Relaxed point defects in InGeO3 (P-31m)

Each is one defect in a periodic cell, named by the atoms that it adds and removes. Nearby atoms may have rearranged, and its site needn't be the most stable one. Unless it was free, the lattice is the bulk crystal's, which may come from another functional.

One In vacancy (Ge16In15O48, charge +1, atomic moments summing to 1.7 μB), loosely relaxed in r2SCAN:
79
Lattice="-4.987 -8.6377 0 -9.9739 0 0 0 0 -13.6451" pbc="T T T"
Ge -7.485 -7.202 -13.635
Ge -9.975 -5.759 -13.641
Ge -4.982 -5.756 -13.636
Ge -9.968 -2.883 -13.638
Ge -4.986 -2.878 -13.641
Ge -7.48 -1.447 -13.637
Ge -2.497 -1.434 -13.643
O -10.908 -7.03 -12.578
O -13.382 -5.905 -12.629
O -8.415 -5.933 -12.57
O -10.616 -4.318 -12.582
O -5.614 -4.317 -12.57
O -8.395 -2.734 -12.623
O -3.418 -2.707 -12.578
O -5.913 -1.603 -12.582
O -3.155 -0.001 -12.628
O -13.043 -8.636 -12.547
O -5.949 -6.969 -12.54
O -0.96 -1.661 -12.546
In -9.958 -8.636 -11.596
In -7.484 -4.312 -11.597
In -2.502 -4.332 -11.597
In -9.955 -8.636 -8.915
In -7.489 -4.304 -8.917
In -2.504 -4.334 -8.913
In -4.988 -8.635 -8.088
O -6.997 -8.636 -8.029
O -3.983 -6.896 -8.031
O -8.97 -1.738 -8.033
O -11.8 -8.637 -7.881
O -9.084 -7.027 -7.859
O -11.518 -5.893 -7.861
O -6.569 -5.899 -7.876
O -9.318 -4.353 -7.861
O -4.334 -4.284 -7.86
O -6.532 -2.744 -7.861
O -1.581 -2.736 -7.882
O -4.098 -1.609 -7.861
Ge -12.435 -7.17 -6.865
Ge -7.521 -7.182 -6.861
Ge -4.981 -5.716 -6.861
Ge -9.967 -2.92 -6.865
Ge -7.449 -1.466 -6.865
Ge -2.534 -1.454 -6.864
Ge -9.974 -5.757 -6.79
Ge -4.988 -2.878 -6.79
O -5.829 -7.179 -5.979
O -0.844 -1.461 -5.979
O -8.289 0 -5.981
O -3.431 -5.942 -5.799
O -8.418 -2.695 -5.801
O -3.113 0 -5.799
O -10.921 -7.039 -5.746
O -8.393 -5.937 -5.743
O -10.61 -4.298 -5.748
O -5.623 -4.338 -5.743
O -3.405 -2.7 -5.747
O -5.933 -1.598 -5.748
In -2.512 -4.351 -4.765
In -7.5 -4.284 -4.762
In -4.95 0.001 -4.763
In -9.974 -0.002 -4.693
In -9.971 -8.637 -2.038
In -7.482 -4.317 -2.038
In -2.496 -4.321 -2.038
In -9.973 -0.002 -1.99
O -11.537 -5.929 -1.052
O -1.567 -2.715 -1.058
O -4.057 -1.61 -1.051
O -6.839 -0.001 -1.057
O -6.833 -8.634 -1.047
O -9.045 -7.029 -1.046
O -4.066 -7.037 -1.048
O -6.559 -5.916 -1.045
O -9.336 -4.32 -1.044
O -4.353 -4.319 -1.047
O -6.551 -2.713 -1.044
O -9.049 -1.601 -1.045
Ge -12.47 -7.192 0.001

One In vacancy (Ge16In15O48, charge -1), loosely relaxed in r2SCAN:
79
Lattice="-4.987 -8.6377 0 -9.9739 0 0 0 0 -13.6451" pbc="T T T"
Ge -12.481 -7.236 -13.612
Ge -7.44 -7.19 -13.612
Ge -9.974 -5.758 -13.642
Ge -5.014 -5.79 -13.612
Ge -4.988 -2.879 -13.642
Ge -10.002 -2.848 -13.612
Ge -7.495 -1.4 -13.611
Ge -2.454 -1.447 -13.612
O -13.069 -8.636 -12.622
O -10.892 -7.013 -12.577
O -5.931 -7.002 -12.624
O -8.427 -5.925 -12.577
O -3.401 -5.89 -12.633
O -10.603 -4.336 -12.578
O -5.615 -4.302 -12.577
O -8.389 -2.746 -12.632
O -3.442 -2.712 -12.577
O -5.905 -1.624 -12.577
O -0.947 -1.637 -12.623
O -3.172 0 -12.633
In -7.473 -4.332 -11.652
In -2.486 -4.305 -11.651
In -5.003 0.001 -11.651
In -7.489 -4.303 -8.955
In -2.502 -4.333 -8.956
In -4.969 0.001 -8.957
O -3.979 -6.892 -8.026
O -8.967 -1.743 -8.027
O -2.015 -0.001 -8.027
In -0.001 0.001 -7.99
O -11.798 -8.636 -7.883
O -9.09 -7.031 -7.855
O -11.519 -5.886 -7.854
O -6.567 -5.9 -7.885
O -9.312 -4.355 -7.854
O -4.326 -4.281 -7.854
O -6.533 -2.751 -7.853
O -1.582 -2.739 -7.883
O -4.104 -1.604 -7.854
Ge -12.431 -7.169 -6.859
Ge -7.522 -7.182 -6.86
Ge -4.98 -5.713 -6.859
Ge -9.968 -2.923 -6.859
Ge -7.446 -1.467 -6.859
Ge -2.536 -1.456 -6.859
Ge -9.974 -5.757 -6.781
Ge -4.987 -2.878 -6.78
O -5.818 -7.198 -5.993
O -0.833 -1.442 -5.989
O -8.31 0.001 -5.991
O -3.428 -5.937 -5.8
O -8.416 -2.698 -5.8
O -3.118 0 -5.8
O -10.917 -7.045 -5.741
O -8.386 -5.932 -5.743
O -10.617 -4.297 -5.741
O -5.63 -4.341 -5.742
O -3.4 -2.705 -5.741
O -5.931 -1.591 -5.741
In -2.518 -4.361 -4.705
In -7.506 -4.275 -4.709
In -4.937 0.001 -4.704
In 0 0 -4.601
In -2.518 -4.359 -1.986
In -7.504 -4.279 -1.983
In -4.94 0.001 -1.985
In -4.988 -8.636 -1.845
O -11.807 -8.637 -1.115
O -4.026 -6.973 -1.112
O -6.564 -5.906 -1.115
O -1.578 -2.731 -1.116
O -9.014 -1.663 -1.111
O -1.923 0.001 -1.113
O -9.027 -7.01 -1.044
O -11.532 -5.952 -1.044
O -9.363 -4.311 -1.043
O -4.377 -4.325 -1.045
O -6.546 -2.684 -1.043
O -4.041 -1.627 -1.044

One In vacancy (Ge16In15O48, charge -3), loosely relaxed in r2SCAN:
79
Lattice="-4.987 -8.6377 0 -9.9739 0 0 0 0 -13.6451" pbc="T T T"
Ge -12.484 -7.235 -13.609
Ge -7.439 -7.199 -13.605
Ge -5.007 -5.793 -13.605
Ge -9.994 -2.848 -13.608
Ge -7.499 -1.405 -13.611
Ge -2.453 -1.444 -13.607
O -10.879 -7.024 -12.594
O -5.947 -6.974 -12.59
O -13.362 -5.874 -12.63
O -8.426 -5.915 -12.591
O -10.613 -4.345 -12.592
O -5.627 -4.297 -12.591
O -8.375 -2.768 -12.633
O -3.441 -2.726 -12.59
O -10.936 -1.671 -12.59
O -5.893 -1.617 -12.595
O -8.051 -0.001 -12.596
O -3.192 -0.003 -12.628
In -12.454 -4.299 -11.605
In -7.469 -4.34 -11.607
In -5.01 -0.003 -11.607
In -4.988 -8.633 -9.382
In -9.971 -8.636 -8.887
In -7.485 -4.311 -8.888
In -2.496 -4.319 -8.889
O -9.06 -7.031 -7.868
O -11.538 -5.912 -7.868
O -9.331 -4.325 -7.87
O -4.341 -4.307 -7.867
O -6.549 -2.72 -7.871
O -4.071 -1.602 -7.869
O -11.796 -8.634 -7.844
O -6.851 -8.635 -7.844
O -4.057 -7.022 -7.844
O -6.571 -5.893 -7.843
O -1.585 -2.74 -7.843
O -9.043 -1.612 -7.847
Ge -12.49 -7.196 -6.828
Ge -7.471 -7.213 -6.828
Ge -9.976 -5.756 -6.81
Ge -4.978 -5.774 -6.827
Ge -9.965 -2.858 -6.829
Ge -4.988 -2.876 -6.811
Ge -7.503 -1.437 -6.83
Ge -2.484 -1.419 -6.827
O -10.909 -7.024 -5.761
O -8.41 -5.929 -5.763
O -10.607 -4.313 -5.761
O -5.62 -4.318 -5.762
O -3.423 -2.702 -5.76
O -5.921 -1.608 -5.763
O -13.093 -8.636 -5.739
O -8.143 -8.635 -5.747
O -5.924 -7.015 -5.737
O -3.41 -5.903 -5.746
O -8.397 -2.73 -5.749
O -0.935 -1.617 -5.738
In -9.995 -8.636 -4.748
In -4.988 -8.634 -4.745
In -7.472 -4.333 -4.749
In -2.484 -4.299 -4.745
In -12.486 -4.353 -2.026
In -7.498 -4.29 -2.02
In -9.973 0 -1.984
In -4.948 -0.002 -2.023
O -9.024 -7.017 -1.059
O -4.045 -7.008 -1.074
O -11.535 -5.953 -1.06
O -6.565 -5.905 -1.091
O -9.361 -4.312 -1.061
O -4.371 -4.33 -1.058
O -11.554 -2.739 -1.092
O -6.548 -2.687 -1.061
O -9.034 -1.631 -1.075
O -4.037 -1.625 -1.06
O -6.815 -0.001 -1.098
O -1.879 -0.002 -1.072
Ge -9.973 -5.761 -0.016
Ge -4.986 -2.881 -0.016

One In vacancy (Ge16In15O48, charge -2, atomic moments summing to 0.7 μB), loosely relaxed in r2SCAN:
79
Lattice="-4.987 -8.6377 0 -9.9739 0 0 0 0 -13.6451" pbc="T T T"
Ge -12.485 -7.234 -13.6
Ge -7.439 -7.197 -13.598
Ge -5.008 -5.793 -13.599
Ge -9.995 -2.846 -13.599
Ge -7.499 -1.404 -13.6
Ge -2.453 -1.442 -13.599
O -10.882 -7.018 -12.59
O -5.949 -6.971 -12.576
O -13.365 -5.877 -12.621
O -8.429 -5.918 -12.589
O -10.609 -4.344 -12.589
O -5.622 -4.297 -12.589
O -8.379 -2.761 -12.621
O -3.443 -2.722 -12.589
O -0.964 -1.67 -12.574
O -5.895 -1.621 -12.59
O -8.047 0 -12.577
O -3.188 -0.001 -12.62
In -7.466 -4.345 -11.625
In -2.478 -4.294 -11.624
In -5.016 -0.001 -11.624
In -4.988 -8.635 -8.984
In -9.967 -8.636 -8.905
In -7.485 -4.31 -8.904
In -2.498 -4.324 -8.906
O -11.815 -8.636 -7.877
O -6.845 -8.636 -7.897
O -9.051 -7.031 -7.875
O -4.059 -7.028 -7.898
O -11.54 -5.919 -7.876
O -6.561 -5.911 -7.876
O -9.333 -4.319 -7.875
O -4.345 -4.314 -7.876
O -6.554 -2.715 -7.875
O -1.574 -2.722 -7.876
O -9.047 -1.607 -7.897
O -4.064 -1.603 -7.875
Ge -12.473 -7.201 -6.835
Ge -7.475 -7.198 -6.834
Ge -9.975 -5.757 -6.818
Ge -4.989 -5.763 -6.835
Ge -9.976 -2.872 -6.833
Ge -4.988 -2.878 -6.818
Ge -7.485 -1.433 -6.833
Ge -2.489 -1.437 -6.833
O -13.12 -8.636 -5.779
O -8.126 -8.636 -5.786
O -10.902 -7.037 -5.773
O -5.909 -7.041 -5.779
O -8.403 -5.92 -5.773
O -3.418 -5.918 -5.787
O -10.62 -4.314 -5.772
O -5.633 -4.321 -5.773
O -8.405 -2.716 -5.785
O -3.416 -2.715 -5.772
O -5.914 -1.598 -5.773
O -0.921 -1.593 -5.779
In -9.969 -8.636 -4.733
In -4.988 -8.635 -4.711
In -7.484 -4.313 -4.733
In -2.497 -4.323 -4.732
In -7.497 -4.291 -2.002
In -2.51 -4.348 -2.003
In -4.953 -0.001 -2.002
In 0.001 0 -1.954
O -9.023 -7.015 -1.058
O -4.045 -7.007 -1.067
O -11.536 -5.954 -1.06
O -6.561 -5.911 -1.09
O -9.361 -4.308 -1.058
O -4.374 -4.331 -1.058
O -6.55 -2.685 -1.059
O -1.575 -2.729 -1.09
O -9.033 -1.63 -1.066
O -4.036 -1.624 -1.059
O -6.824 -0.001 -1.092
O -1.882 -0.001 -1.066
Ge -9.973 -5.759 -0.016
Ge -4.987 -2.88 -0.016

One Ge vacancy (Ge15In16O48, charge +2), loosely relaxed in r2SCAN:
79
Lattice="-4.987 -8.6377 0 -9.9739 0 0 0 0 -13.6451" pbc="T T T"
Ge -12.471 -7.204 -13.619
Ge -9.971 -5.747 -13.635
Ge -9.969 -2.878 -13.643
O -10.883 -7.037 -12.591
O -8.431 -5.914 -12.589
O -10.653 -4.31 -12.593
O -8.387 -2.758 -12.603
O -3.395 -2.7 -12.61
O -10.875 -1.572 -12.609
O -5.903 -1.591 -12.617
O -8.107 -0.045 -12.575
O -3.144 -0.01 -12.61
O -6.066 -6.961 -12.477
O -5.482 -4.228 -12.504
O -13.4 -6.114 -12.449
In -2.628 -4.396 -11.752
In -4.987 -8.493 -11.719
In -7.346 -4.393 -11.731
In -4.979 -0.007 -11.616
In -9.972 -8.637 -8.89
In -4.985 -8.624 -8.872
In -7.47 -4.321 -8.866
In -2.496 -4.321 -8.853
O -11.824 -8.632 -7.865
O -6.832 -8.636 -7.879
O -14.026 -7.026 -7.873
O -9.046 -7.03 -7.868
O -11.543 -5.913 -7.87
O -6.548 -5.93 -7.883
O -9.332 -4.316 -7.877
O -4.353 -4.319 -7.888
O -11.536 -2.714 -7.878
O -6.555 -2.711 -7.887
O -9.048 -1.593 -7.874
O -4.054 -1.609 -7.878
Ge -12.46 -7.202 -6.816
Ge -7.483 -7.199 -6.824
Ge -9.969 -5.765 -6.82
Ge -4.989 -5.759 -6.824
Ge -9.964 -2.872 -6.824
Ge -4.988 -2.869 -6.83
Ge -7.473 -1.434 -6.824
Ge -2.497 -1.431 -6.826
O -8.118 -8.637 -5.778
O -10.901 -7.023 -5.767
O -5.915 -7.026 -5.765
O -8.401 -5.915 -5.77
O -3.424 -5.926 -5.76
O -10.613 -4.313 -5.769
O -5.619 -4.315 -5.775
O -8.399 -2.718 -5.775
O -3.412 -2.721 -5.776
O -5.909 -1.605 -5.781
O -0.924 -1.602 -5.771
O -8.119 -0.001 -5.759
In -9.974 -8.637 -4.757
In -4.984 -8.626 -4.778
In -7.469 -4.32 -4.775
In -2.497 -4.319 -4.79
In -9.975 -8.636 -2.029
In -4.982 -8.496 -1.916
In -7.367 -4.39 -1.932
In -2.618 -4.391 -1.9
O -6.574 -6.09 -1.178
O -4.499 -4.239 -1.177
O -13.89 -6.966 -1.125
O -6.58 -2.691 -1.064
O -4.051 -1.594 -1.056
O -1.859 -0.026 -1.062
O -9.066 -7.04 -1.038
O -11.523 -5.91 -1.029
O -9.301 -4.316 -1.039
O -11.549 -2.751 -1.048
O -9.069 -1.574 -1.042
O -6.822 -0.004 -1.026
Ge -7.469 -7.19 -0.004
Ge -4.989 -2.884 -0.022
Ge -7.493 -1.452 0.001
Ge -2.48 -1.441 -0.01

One Ge vacancy (Ge15In16O48, charge -2, atomic moments summing to 1.7 μB), loosely relaxed in r2SCAN:
79
Lattice="-4.987 -8.6377 0 -9.9739 0 0 0 0 -13.6451" pbc="T T T"
Ge -12.518 -7.171 -13.634
O -10.885 -7.042 -12.601
O -8.424 -5.893 -12.618
O -10.65 -4.312 -12.595
O -8.391 -2.753 -12.597
O -3.386 -2.72 -12.622
O -10.875 -1.575 -12.592
O -5.906 -1.593 -12.61
O -8.134 -0.034 -12.608
O -3.147 -0.007 -12.601
O -6.112 -6.954 -12.387
O -13.366 -6.132 -12.384
O -5.47 -4.184 -12.402
In -4.992 -8.492 -11.662
In -7.358 -4.388 -11.66
In -2.61 -4.395 -11.664
In -4.987 -0.003 -11.635
In -14.957 -8.635 -8.925
In -7.477 -4.321 -8.923
In -2.493 -4.316 -8.924
In -4.985 0 -8.906
O -11.818 -8.635 -7.871
O -14.034 -7.036 -7.874
O -9.047 -7.038 -7.872
O -11.541 -5.915 -7.871
O -6.553 -5.92 -7.875
O -9.324 -4.317 -7.876
O -4.339 -4.318 -7.874
O -11.541 -2.72 -7.873
O -6.556 -2.718 -7.874
O -9.049 -1.597 -7.873
O -4.061 -1.6 -7.872
O -1.844 -0.001 -7.87
Ge -12.468 -7.195 -6.822
Ge -7.474 -7.195 -6.822
Ge -9.971 -5.756 -6.824
Ge -4.984 -5.758 -6.822
Ge -9.971 -2.878 -6.824
Ge -4.985 -2.883 -6.823
Ge -7.479 -1.439 -6.823
Ge -2.49 -1.44 -6.822
O -8.125 -8.636 -5.773
O -10.895 -7.037 -5.773
O -5.908 -7.036 -5.77
O -13.389 -5.918 -5.77
O -8.402 -5.916 -5.776
O -10.617 -4.317 -5.773
O -5.63 -4.318 -5.772
O -8.401 -2.72 -5.774
O -3.413 -2.719 -5.774
O -10.894 -1.599 -5.772
O -5.907 -1.599 -5.775
O -8.123 -0.001 -5.772
In -4.986 -8.636 -4.724
In -12.463 -4.32 -4.722
In -7.477 -4.316 -4.723
In -4.985 0.001 -4.735
In -4.982 -8.507 -1.985
In -7.367 -4.392 -1.983
In -2.611 -4.376 -1.983
In -4.988 0 -2.014
O -6.592 -6.127 -1.255
O -4.503 -4.194 -1.257
O -13.847 -6.972 -1.238
O -9.303 -4.313 -1.054
O -11.55 -2.743 -1.052
O -9.062 -7.042 -1.043
O -11.534 -5.894 -1.023
O -6.585 -2.713 -1.036
O -9.069 -1.578 -1.049
O -4.055 -1.587 -1.048
O -6.824 -0.004 -1.036
O -1.833 -0.025 -1.025
Ge -7.43 -7.167 0.001
Ge -9.976 -5.743 -0.001
Ge -9.974 -2.879 0.001
Ge -4.982 -2.937 -0.014
Ge -7.493 -1.45 0
Ge -2.478 -1.446 0.001

One Ge vacancy (Ge15In16O48, charge -4), loosely relaxed in r2SCAN:
79
Lattice="-4.987 -8.6377 0 -9.9739 0 0 0 0 -13.6451" pbc="T T T"
Ge -12.563 -7.323 -13.59
Ge -7.541 -7.051 -13.583
Ge -9.97 -2.878 -13.612
Ge -4.823 -2.892 -13.583
O -8.217 -8.571 -12.716
O -10.906 -7.152 -12.721
O -10.88 -4.278 -12.708
O -8.299 -2.964 -12.71
O -5.803 -1.542 -12.719
O -10.727 -1.389 -12.71
O -8.709 -5.925 -12.51
O -3.262 -2.449 -12.514
O -7.972 -0.26 -12.52
O -6.413 -6.838 -12.101
O -13.31 -6.456 -12.105
O -5.204 -3.972 -12.098
In -4.839 -8.108 -11.91
In -7.09 -4.707 -11.926
In -3.024 -4.457 -11.923
In -9.968 -8.63 -11.622
In -4.97 -8.603 -9.085
In -7.457 -4.354 -9.092
In -2.534 -4.326 -9.091
In -4.987 -0.001 -8.925
O -11.828 -8.632 -7.907
O -6.816 -8.637 -7.891
O -9.041 -7.038 -7.905
O -11.556 -5.908 -7.889
O -9.305 -4.324 -7.909
O -6.564 -2.739 -7.89
O -1.585 -2.741 -7.908
O -9.06 -1.581 -7.909
O -4.068 -1.611 -7.907
O -4.078 -7.046 -7.832
O -6.556 -5.904 -7.832
O -4.328 -4.331 -7.832
Ge -9.975 -5.75 -6.869
Ge -9.975 -2.883 -6.893
Ge -7.49 -1.447 -6.87
Ge -2.485 -1.448 -6.871
Ge -12.472 -7.187 -6.838
Ge -7.466 -7.203 -6.839
Ge -4.988 -5.761 -6.798
Ge -4.997 -2.892 -6.839
O -10.888 -7.044 -5.806
O -8.42 -5.938 -5.775
O -10.608 -4.316 -5.798
O -8.417 -2.713 -5.8
O -3.424 -2.7 -5.778
O -10.9 -1.618 -5.799
O -5.913 -1.592 -5.807
O -8.106 -0.009 -5.779
O -3.148 -0.01 -5.808
O -5.918 -7.044 -5.728
O -13.385 -5.925 -5.728
O -5.632 -4.314 -5.728
In -12.448 -4.293 -4.741
In -7.515 -4.317 -4.745
In -9.961 -0.035 -4.743
In -4.986 -0.003 -4.737
In -9.97 -8.636 -1.962
In -7.591 -4.309 -1.974
In -12.403 -4.218 -1.98
In -9.916 -0.102 -1.98
O -9.547 -4.334 -1.151
O -1.468 -2.516 -1.153
O -8.921 -1.785 -1.155
O -6.821 -8.447 -1.055
O -9.093 -6.949 -1.128
O -11.705 -6.001 -1.056
O -6.393 -2.813 -1.056
O -3.958 -1.597 -1.127
O -6.883 -0.081 -1.131
O -14.208 -7.379 -0.679
O -6.774 -5.583 -0.656
O -3.946 -4.291 -0.666
Ge -10.127 -5.748 -0.031
Ge -7.406 -1.576 -0.035
Ge -2.402 -1.306 -0.032

One Ge vacancy (Ge15In16O48, charge +1, atomic moments summing to 4.2 μB), loosely relaxed in r2SCAN:
79
Lattice="-4.987 -8.6377 0 -9.9739 0 0 0 0 -13.6451" pbc="T T T"
Ge -4.984 -2.911 -13.631
Ge -7.49 -1.45 -13.642
Ge -2.479 -1.449 -13.642
O -8.119 -8.635 -12.597
O -10.901 -7.036 -12.609
O -8.403 -5.908 -12.626
O -10.624 -4.316 -12.593
O -8.407 -2.728 -12.592
O -3.404 -2.724 -12.606
O -10.888 -1.595 -12.594
O -5.915 -1.612 -12.585
O -8.135 -0.006 -12.62
O -6.023 -7.012 -12.466
O -13.368 -6.031 -12.464
O -5.549 -4.247 -12.435
In -14.937 -8.617 -11.604
In -9.977 -8.635 -11.586
In -7.477 -4.347 -11.606
In -2.521 -4.323 -11.608
In -9.97 -8.635 -8.86
In -4.984 -8.627 -8.867
In -7.47 -4.32 -8.862
In -2.494 -4.32 -8.863
O -11.827 -8.635 -7.872
O -6.831 -8.634 -7.871
O -14.027 -7.025 -7.877
O -9.04 -7.027 -7.875
O -11.539 -5.918 -7.872
O -6.544 -5.928 -7.878
O -9.329 -4.315 -7.877
O -4.35 -4.317 -7.88
O -11.537 -2.712 -7.875
O -6.552 -2.715 -7.873
O -9.045 -1.599 -7.876
O -4.055 -1.603 -7.871
Ge -12.461 -7.196 -6.822
Ge -7.478 -7.196 -6.821
Ge -9.97 -5.758 -6.824
Ge -4.982 -5.755 -6.819
Ge -9.969 -2.876 -6.824
Ge -4.982 -2.875 -6.822
Ge -7.476 -1.437 -6.824
Ge -2.491 -1.435 -6.822
O -13.105 -8.636 -5.769
O -8.113 -8.634 -5.771
O -10.896 -7.028 -5.774
O -5.914 -7.023 -5.758
O -13.393 -5.928 -5.76
O -8.401 -5.917 -5.774
O -10.611 -4.315 -5.771
O -5.615 -4.316 -5.762
O -8.403 -2.713 -5.771
O -3.414 -2.713 -5.771
O -10.895 -1.601 -5.769
O -5.912 -1.607 -5.772
In -14.953 -8.629 -4.784
In -9.97 -8.636 -4.789
In -7.472 -4.319 -4.783
In -2.494 -4.316 -4.782
In -4.987 -0.013 -2.058
In -5.001 -8.622 -2.033
In -7.464 -4.296 -2.048
In -2.513 -4.342 -2.033
O -13.942 -7.011 -1.189
O -6.605 -6.032 -1.217
O -4.417 -4.249 -1.165
O -9.051 -7.036 -1.054
O -9.33 -4.316 -1.061
O -11.542 -2.723 -1.055
O -9.051 -1.606 -1.059
O -11.548 -5.909 -1.036
O -6.561 -2.731 -1.02
O -4.062 -1.604 -1.031
O -6.837 -0.008 -1.048
O -1.842 -0.008 -1.035
Ge -12.493 -7.189 -0.013
Ge -7.465 -7.188 -0.01
Ge -9.979 -5.743 -0.006
Ge -9.973 -2.881 -0.001

One Ge vacancy (Ge15In16O48, charge -1, atomic moments summing to 2.5 μB), loosely relaxed in r2SCAN:
79
Lattice="-4.987 -8.6377 0 -9.9739 0 0 0 0 -13.6451" pbc="T T T"
Ge -12.477 -7.192 -13.634
Ge -9.971 -2.879 -13.643
O -10.879 -7.041 -12.594
O -8.425 -5.904 -12.607
O -10.643 -4.313 -12.596
O -8.391 -2.747 -12.601
O -3.392 -2.71 -12.61
O -10.877 -1.579 -12.597
O -5.907 -1.588 -12.601
O -8.121 -0.031 -12.599
O -3.148 -0.009 -12.595
O -6.083 -6.976 -12.452
O -13.368 -6.098 -12.455
O -5.498 -4.202 -12.471
In -4.984 -8.521 -11.662
In -7.38 -4.378 -11.664
In -2.592 -4.381 -11.667
In -4.985 -0.002 -11.61
In -9.973 -8.637 -8.897
In -4.986 -8.63 -8.91
In -7.474 -4.321 -8.908
In -2.496 -4.322 -8.912
O -11.822 -8.635 -7.87
O -9.047 -7.035 -7.871
O -4.06 -7.032 -7.876
O -11.542 -5.917 -7.873
O -6.551 -5.923 -7.878
O -9.325 -4.317 -7.875
O -4.345 -4.319 -7.88
O -11.543 -2.721 -7.875
O -6.556 -2.717 -7.876
O -9.051 -1.597 -7.874
O -4.061 -1.602 -7.873
O -1.845 -0.001 -7.873
Ge -12.469 -7.196 -6.821
Ge -7.476 -7.196 -6.823
Ge -9.972 -5.757 -6.822
Ge -4.985 -5.757 -6.822
Ge -9.971 -2.878 -6.824
Ge -4.986 -2.882 -6.824
Ge -7.481 -1.439 -6.824
Ge -2.491 -1.44 -6.824
O -10.898 -7.035 -5.774
O -5.911 -7.033 -5.767
O -8.403 -5.916 -5.773
O -3.419 -5.922 -5.765
O -10.62 -4.317 -5.772
O -5.628 -4.318 -5.768
O -8.402 -2.721 -5.773
O -3.414 -2.719 -5.773
O -10.895 -1.598 -5.773
O -5.909 -1.602 -5.777
O -8.125 -0.001 -5.77
O -3.135 0.001 -5.775
In -4.985 -0.001 -4.751
In -4.985 -8.633 -4.736
In -7.476 -4.32 -4.733
In -2.496 -4.319 -4.734
In -4.986 -8.534 -1.987
In -7.387 -4.374 -1.986
In -2.586 -4.366 -1.982
In -4.987 0.001 -2.035
O -13.877 -6.991 -1.168
O -6.591 -6.09 -1.185
O -4.471 -4.211 -1.184
O -4.053 -1.582 -1.052
O -9.066 -7.041 -1.05
O -11.529 -5.904 -1.034
O -9.306 -4.315 -1.049
O -11.546 -2.737 -1.05
O -6.575 -2.705 -1.047
O -9.063 -1.582 -1.046
O -6.822 -0.007 -1.044
O -1.842 -0.022 -1.037
Ge -7.468 -7.189 -0.001
Ge -9.975 -5.745 0
Ge -4.981 -2.892 -0.011
Ge -7.489 -1.449 0
Ge -2.479 -1.444 0.001

One Ge vacancy (Ge15In16O48, charge -3, atomic moments summing to 0.7 μB), loosely relaxed in r2SCAN:
79
Lattice="-4.987 -8.6377 0 -9.9739 0 0 0 0 -13.6451" pbc="T T T"
Ge -7.535 -7.04 -13.577
Ge -9.982 -2.864 -13.602
Ge -4.867 -2.833 -13.641
Ge -12.547 -7.353 -13.536
O -8.212 -8.565 -12.711
O -10.887 -7.164 -12.712
O -10.882 -4.273 -12.673
O -8.308 -2.962 -12.714
O -5.825 -1.526 -12.727
O -10.745 -1.388 -12.698
O -8.703 -5.918 -12.5
O -3.28 -2.451 -12.529
O -7.982 -0.264 -12.484
In -3.085 -4.52 -12.342
O -5.21 -3.975 -12.185
O -6.401 -6.822 -12.102
O -13.257 -6.474 -11.985
In -4.865 -8.131 -11.878
In -7.089 -4.698 -11.914
In -4.969 -0.004 -11.612
In -14.942 -8.618 -9.071
In -7.448 -4.36 -9.086
In -2.512 -4.346 -8.929
In -4.984 -0.012 -8.908
O -9.035 -7.051 -7.893
O -11.54 -5.937 -7.906
O -9.304 -4.335 -7.914
O -4.347 -4.343 -7.876
O -11.539 -2.731 -7.928
O -6.557 -2.744 -7.89
O -9.051 -1.59 -7.902
O -4.054 -1.625 -7.909
O -6.835 -0.006 -7.893
O -1.822 -0.007 -7.879
O -14.041 -7.053 -7.836
O -6.555 -5.915 -7.827
Ge -9.953 -5.763 -6.863
Ge -9.952 -2.889 -6.887
Ge -7.482 -1.458 -6.861
Ge -2.481 -1.444 -6.862
Ge -12.472 -7.212 -6.828
Ge -7.462 -7.213 -6.829
Ge -4.991 -5.782 -6.8
Ge -4.996 -2.893 -6.844
O -10.89 -7.04 -5.807
O -8.414 -5.946 -5.764
O -10.613 -4.325 -5.823
O -8.405 -2.729 -5.795
O -3.407 -2.73 -5.809
O -10.894 -1.632 -5.8
O -5.903 -1.605 -5.799
O -8.102 -0.021 -5.764
O -3.144 -0.021 -5.795
O -5.911 -7.054 -5.724
O -13.377 -5.924 -5.75
O -5.613 -4.323 -5.743
In -12.438 -4.307 -4.767
In -7.492 -4.327 -4.74
In -9.96 -0.046 -4.726
In -4.991 -0.002 -4.738
In -9.997 -8.6 -1.97
In -7.609 -4.314 -1.981
In -12.352 -4.212 -2.027
In -9.895 -0.032 -1.954
O -9.1 -6.932 -1.125
O -9.566 -4.322 -1.141
O -6.424 -2.78 -1.09
O -1.49 -2.522 -1.134
O -8.952 -1.753 -1.139
O -3.973 -1.557 -1.136
O -6.91 -0.059 -1.123
O -6.814 -8.434 -1.049
O -11.739 -5.961 -0.979
O -3.959 -4.235 -0.754
O -6.777 -5.574 -0.661
O -14.208 -7.342 -0.591
Ge -10.117 -5.744 -0.011
Ge -7.436 -1.568 -0.03
Ge -2.408 -1.291 -0.035
